Relaxed crystal structures

Ca4NiGe3 (C2/m), relaxed in r2SCAN:
{"group": "C2/m", "cell": {"a": 10.496, "b": 4.437, "c": 16.775, "beta": 89.74}, "sites": [["Ca", "4i", 0.363, 0, 0.0634], ["Ca", "4i", 0.3537, 0, 0.3116], ["Ca", "4i", 0.3629, 0, 0.5637], ["Ca", "4i", 0.3637, 0, 0.8111], ["Ge", "4i", 0.073, 0, 0.0604], ["Ni", "4i", 0.0401, 0, 0.31], ["Ge", "4i", 0.0616, 0, 0.5671], ["Ge", "4i", 0.0646, 0, 0.8123]]}

Ca2La4CoGe5 (P21/m), relaxed in r2SCAN:
{"group": "P2_1/m", "cell": {"a": 8.999, "b": 12.441, "c": 6.026, "beta": 112}, "sites": [["Co", "2e", 0.2764, 0.25, 0.0967], ["Ge", "2e", 0.7887, 0.25, 0.1461], ["Ge", "4f", 0.2849, 0.5839, 0.1399], ["Ge", "4f", 0.788, 0.5807, 0.148], ["Ca", "2e", 0.0667, 0.75, 0.2666], ["Ca", "2e", 0.5681, 0.75, 0.2758], ["La", "4f", 0.0814, 0.0907, 0.2846], ["La", "4f", 0.5579, 0.0942, 0.2738]]}

Y6NiGa3Ge2 (P21/m), relaxed in r2SCAN:
{"group": "P2_1/m", "cell": {"a": 8.408, "b": 12.221, "c": 5.774, "beta": 111.48}, "sites": [["Ni", "2e", 0.2831, 0.25, 0.1414], ["Ga", "2e", 0.789, 0.25, 0.1523], ["Ga", "4f", 0.2867, 0.5876, 0.1454], ["Ge", "4f", 0.7881, 0.5798, 0.1534], ["Y", "2e", 0.0566, 0.75, 0.2689], ["Y", "2e", 0.5814, 0.75, 0.287], ["Y", "4f", 0.0814, 0.0853, 0.2801], ["Y", "4f", 0.5562, 0.0903, 0.2749]]}

Ca2Y4NiGaGe4 (P21/m), relaxed in r2SCAN:
{"group": "P2_1/m", "cell": {"a": 8.558, "b": 12.201, "c": 5.737, "beta": 112.01}, "sites": [["Ni", "2e", 0.2779, 0.25, 0.1134], ["Ga", "2e", 0.7871, 0.25, 0.1457], ["Ge", "4f", 0.2893, 0.5829, 0.152], ["Ge", "4f", 0.7878, 0.5799, 0.1537], ["Ca", "2e", 0.0661, 0.75, 0.2785], ["Ca", "2e", 0.5774, 0.75, 0.2977], ["Y", "4f", 0.0775, 0.086, 0.2739], ["Y", "4f", 0.5578, 0.0904, 0.2677]]}

Y6NiCuGe4 (P2/c), relaxed in r2SCAN:
{"group": "P2/c", "cell": {"a": 9.085, "b": 10.756, "c": 5.785, "beta": 107.71}, "sites": [["Cu", "2e", 0, 0.3201, 0.25], ["Ni", "2f", 0.5, 0.821, 0.25], ["Ge", "4g", 0.3384, 0.3224, 0.908], ["Ge", "4g", 0.1603, 0.1757, 0.0923], ["Y", "2e", 0, 0.6078, 0.25], ["Y", "4g", 0.3307, 0.391, 0.4069], ["Y", "4g", 0.1774, 0.1084, 0.6004], ["Y", "2f", 0.5, 0.1055, 0.25]]}

LaY5NiCuGe4 (P2/c), relaxed in r2SCAN:
{"group": "P2/c", "cell": {"a": 9.218, "b": 10.747, "c": 5.825, "beta": 106.78}, "sites": [["Cu", "2e", 0, 0.304, 0.25], ["Ni", "2f", 0.5, 0.8224, 0.25], ["Ge", "4g", 0.3434, 0.3207, 0.9114], ["Ge", "4g", 0.1653, 0.1703, 0.0921], ["La", "2e", 0, 0.6013, 0.25], ["Y", "4g", 0.3355, 0.3876, 0.4078], ["Y", "4g", 0.1779, 0.1109, 0.5996], ["Y", "2f", 0.5, 0.1031, 0.25]]}

Lu3Y3NiCuGe4 (P2/c), relaxed in r2SCAN:
{"group": "P2/c", "cell": {"a": 8.972, "b": 10.611, "c": 5.708, "beta": 107.77}, "sites": [["Cu", "2e", 0, 0.3149, 0.25], ["Ni", "2f", 0.5, 0.8331, 0.25], ["Ge", "4g", 0.3402, 0.3165, 0.9046], ["Ge", "4g", 0.1594, 0.1688, 0.0893], ["Y", "2e", 0, 0.6096, 0.25], ["Y", "4g", 0.3298, 0.3908, 0.4015], ["Lu", "4g", 0.1795, 0.1071, 0.5977], ["Lu", "2f", 0.5, 0.1007, 0.25]]}

Sc7ZrNiCuGe6 (P-1), relaxed in r2SCAN:
{"group": "P-1", "cell": {"a": 7.823, "b": 10.03, "c": 7.638, "alpha": 89.97, "beta": 90.07, "gamma": 90}, "sites": [["Cu", "2i", 0.1253, 0.3258, 0.1234], ["Ge", "2i", 0.6239, 0.3301, 0.1343], ["Ge", "2i", 0.1246, 0.3366, 0.6267], ["Ge", "2i", 0.6225, 0.3302, 0.6156], ["Ni", "2i", 0.6201, 0.1672, 0.3772], ["Ge", "2i", 0.1248, 0.1672, 0.3698], ["Ge", "2i", 0.1241, 0.1666, 0.8814], ["Ge", "2i", 0.6245, 0.165, 0.8736], ["Sc", "2i", 0.3688, 0.3896, 0.3726], ["Sc", "2i", 0.8787, 0.3872, 0.3719], ["Sc", "2i", 0.3736, 0.3889, 0.8766], ["Sc", "2i", 0.8748, 0.3938, 0.8773], ["Zr", "2i", 0.3784, 0.1006, 0.6189], ["Sc", "2i", 0.8701, 0.1133, 0.6185], ["Sc", "2i", 0.3839, 0.1121, 0.1341], ["Sc", "2i", 0.8649, 0.1108, 0.1336]]}

Lu7ZrNiCuGe6 (P-1), relaxed in r2SCAN:
{"group": "P-1", "cell": {"a": 8.097, "b": 10.356, "c": 7.804, "alpha": 89.97, "beta": 90.15, "gamma": 90.04}, "sites": [["Cu", "2i", 0.1261, 0.3222, 0.1231], ["Ge", "2i", 0.6232, 0.327, 0.1367], ["Ge", "2i", 0.1251, 0.3328, 0.6272], ["Ge", "2i", 0.6218, 0.326, 0.614], ["Ni", "2i", 0.6169, 0.1637, 0.3803], ["Ge", "2i", 0.1277, 0.1682, 0.3722], ["Ge", "2i", 0.1269, 0.1673, 0.8797], ["Ge", "2i", 0.6216, 0.1677, 0.8709], ["Lu", "2i", 0.3683, 0.3907, 0.3738], ["Lu", "2i", 0.8798, 0.3879, 0.3712], ["Lu", "2i", 0.374, 0.3894, 0.8761], ["Lu", "2i", 0.8749, 0.3943, 0.8783], ["Zr", "2i", 0.3804, 0.1009, 0.6177], ["Lu", "2i", 0.8694, 0.1115, 0.6179], ["Lu", "2i", 0.3843, 0.1104, 0.1352], ["Lu", "2i", 0.8649, 0.1093, 0.1335]]}

Lu6Y6Ni2CuGa3Ge6 (P21/m), relaxed in PBEsol:
{"group": "P2_1/m", "cell": {"a": 8.103, "b": 11.916, "c": 10.547, "beta": 90.12}, "sites": [["Cu", "2e", 0.1242, 0.25, 0.312], ["Ge", "2e", 0.6218, 0.25, 0.3253], ["Ga", "4f", 0.1236, 0.5853, 0.3178], ["Ge", "4f", 0.6233, 0.5777, 0.3236], ["Ga", "2e", 0.1211, 0.75, 0.1663], ["Ge", "2e", 0.6248, 0.75, 0.1682], ["Ge", "4f", 0.1214, 0.0879, 0.1665], ["Ni", "4f", 0.6238, 0.0824, 0.1722], ["Y", "2e", 0.3785, 0.75, 0.3888], ["Y", "2e", 0.8694, 0.75, 0.3899], ["Y", "4f", 0.3697, 0.0858, 0.3892], ["Y", "4f", 0.8783, 0.0875, 0.3874], ["Lu", "2e", 0.3998, 0.25, 0.1104], ["Lu", "2e", 0.8447, 0.25, 0.1081], ["Lu", "4f", 0.3834, 0.5748, 0.1009], ["Lu", "4f", 0.8631, 0.5761, 0.1072]]}

Lu6Y6Ni2CuGa3Ge6 (P21/m), relaxed in r2SCAN:
{"group": "P2_1/m", "cell": {"a": 8.195, "b": 12.017, "c": 10.648, "beta": 90.17}, "sites": [["Cu", "2e", 0.1243, 0.25, 0.3087], ["Ge", "2e", 0.6229, 0.25, 0.3225], ["Ga", "4f", 0.1242, 0.5853, 0.3156], ["Ge", "4f", 0.6229, 0.5765, 0.3197], ["Ga", "2e", 0.1216, 0.75, 0.1662], ["Ge", "2e", 0.6246, 0.75, 0.1692], ["Ge", "4f", 0.1222, 0.0874, 0.1669], ["Ni", "4f", 0.6246, 0.082, 0.1693], ["Y", "2e", 0.3789, 0.75, 0.3882], ["Y", "2e", 0.8694, 0.75, 0.3897], ["Y", "4f", 0.3695, 0.0865, 0.3901], ["Y", "4f", 0.8784, 0.0871, 0.3894], ["Lu", "2e", 0.4025, 0.25, 0.1101], ["Lu", "2e", 0.8452, 0.25, 0.1084], ["Lu", "4f", 0.3827, 0.5742, 0.1015], ["Lu", "4f", 0.864, 0.5762, 0.1082]]}

Lu6Y6Ni2CuGa3Ge6 (Pm), relaxed in r2SCAN:
{"group": "Pm", "cell": {"a": 11.33, "b": 4.12, "c": 11.299, "beta": 91.82}, "sites": [["Ni", "1a", 0.1285, 0, 0.1334], ["Cu", "1b", 0.3638, 0.5, 0.6379], ["Ni", "1b", 0.8624, 0.5, 0.8734], ["Ga", "1a", 0.624, 0, 0.3752], ["Ge", "1a", 0.4775, 0, 0.6931], ["Ga", "1b", 0.0191, 0.5, 0.1905], ["Ge", "1b", 0.5038, 0.5, 0.3149], ["Ga", "1a", 0.9722, 0, 0.8185], ["Ge", "1a", 0.3, 0, 0.0044], ["Ge", "1b", 0.1801, 0.5, 0.5078], ["Ge", "1b", 0.6914, 0.5, 1.0043], ["Ge", "1a", 0.8113, 0, 0.5047], ["Y", "1a", 0.3648, 0, 0.4462], ["Lu", "1b", 0.112, 0.5, 0.9472], ["Y", "1b", 0.6172, 0.5, 0.5708], ["Lu", "1a", 0.882, 0, 0.0587], ["Lu", "1a", 0.0529, 0, 0.374], ["Y", "1b", 0.4367, 0.5, 0.8811], ["Lu", "1b", 0.9357, 0.5, 0.6364], ["Y", "1a", 0.5528, 0, 0.1223], ["Y", "1a", 0.2057, 0, 0.7055], ["Lu", "1b", 0.2773, 0.5, 0.1932], ["Y", "1b", 0.7854, 0.5, 0.2946], ["Lu", "1a", 0.7132, 0, 0.8145]]}
